Relaxed structures from a DFT study of HfCl4 adsorbed on AlN(0001), with three F for every four top Al atoms

They can include metastable forms and reference structures, such as a clean host or a free molecule. Learned potentials proposed many of the starting structures, and made any amorphous part.

A slab (Al48Cl4F9H9HfN48), relaxed in r2SCAN+rVV10 with the first 57 atoms held:
119
Lattice="10.7517 0 0 -5.3759 9.3113 0 0 0 32" pbc="T T F"
H 1.787 0.009 5
H -0.885 1.552 5
H 1.787 3.095 5
H 7.163 3.113 5
H 4.49 4.655 5
H 1.787 6.216 5
H 7.163 6.198 5
H -0.885 7.759 5
H 1.787 9.302 5
N 7.169 0.002 6.022
N 4.48 1.552 6.022
N 9.854 1.552 6.023
N 1.793 3.105 6.023
N 7.169 3.102 6.022
N -0.896 4.656 6.022
N 4.478 4.656 6.023
N -3.583 6.209 6.022
N 1.793 6.206 6.023
N -0.898 7.759 6.023
N 4.48 7.759 6.022
N -3.583 9.309 6.023
Al 3.621 0.064 6.586
Al 0.896 1.552 6.617
Al 6.199 1.552 6.586
Al 3.621 3.04 6.586
Al -1.755 3.167 6.586
Al 0.823 4.655 6.586
Al 6.272 4.656 6.617
Al -1.755 6.144 6.586
Al 3.621 6.271 6.586
Al 0.896 7.759 6.617
Al 6.199 7.759 6.586
Al 3.621 9.248 6.586
N 3.584 0 8.481
N 8.96 0 8.481
N 0.896 1.552 8.481
N 6.272 1.552 8.481
N -1.792 3.104 8.481
N 3.584 3.104 8.481
N 0.896 4.656 8.481
N 6.272 4.656 8.481
N -1.792 6.207 8.481
N 3.584 6.207 8.481
N -4.48 7.759 8.481
N 0.896 7.759 8.481
Al 1.792 0 9.069
Al 7.168 0 9.069
Al -0.896 1.552 9.069
Al 4.48 1.552 9.069
Al 1.792 3.104 9.069
Al 7.168 3.104 9.069
Al -0.896 4.656 9.069
Al 4.48 4.656 9.069
Al -3.584 6.207 9.069
Al 1.792 6.207 9.069
Al -0.896 7.759 9.069
Al 4.48 7.759 9.069
N 7.181 0.025 10.926
N -0.899 4.646 10.936
N 7.158 6.195 10.922
N -0.887 7.783 10.913
N -0.871 1.553 10.965
N 4.478 1.558 10.962
N 1.785 3.084 10.979
N 7.169 3.125 10.957
N 4.48 4.666 10.982
N 1.776 6.186 10.951
N 4.455 7.748 10.952
N -3.572 9.295 10.97
Al -1.792 6.222 11.475
Al 6.255 7.728 11.541
Al 0.907 7.779 11.482
Al 8.968 0.008 11.568
Al 0.911 1.518 11.629
Al 6.28 1.572 11.556
Al -1.789 3.102 11.582
Al 3.582 3.109 11.589
Al 0.869 4.631 11.586
Al 6.279 4.674 11.615
Al 3.553 6.208 11.602
Al -1.771 9.31 11.581
N -1.764 6.277 13.289
N 0.927 7.817 13.306
N 8.966 0.015 13.441
N 6.287 1.589 13.428
N 6.224 7.671 13.387
N -1.788 3.105 13.469
N 3.586 3.11 13.481
N 0.815 4.611 13.498
N 6.285 4.701 13.525
N 3.47 6.208 13.535
N -1.718 9.294 13.514
N 0.956 1.438 13.552
Al 7.176 0.018 13.991
Al 4.518 1.573 14.042
Al 1.609 6.235 13.986
Al -0.799 7.683 13.991
Al -3.526 9.101 14.031
Al -0.883 1.537 14.113
Al 1.781 3.069 14.116
Al 7.18 3.125 14.09
Al -1.035 4.731 14.057
Al 4.464 4.682 14.079
Al -3.444 6.246 14.139
Al 4.46 7.768 14.062
F 0.08 6.518 15.236
F -2.368 5.05 15.316
F -2.941 7.764 15.289
F 1.541 9.098 15.62
F 4.686 7.876 15.704
F 4.607 1.635 15.779
F -0.979 1.696 15.758
F 6.905 2.869 15.793
F 1.783 3.174 15.771
Cl 4.517 4.796 16.245
Hf 5.621 2.57 17.534
Cl 6.578 0.688 18.419
Cl 3.593 2.54 18.636
Cl 6.813 4.198 18.662
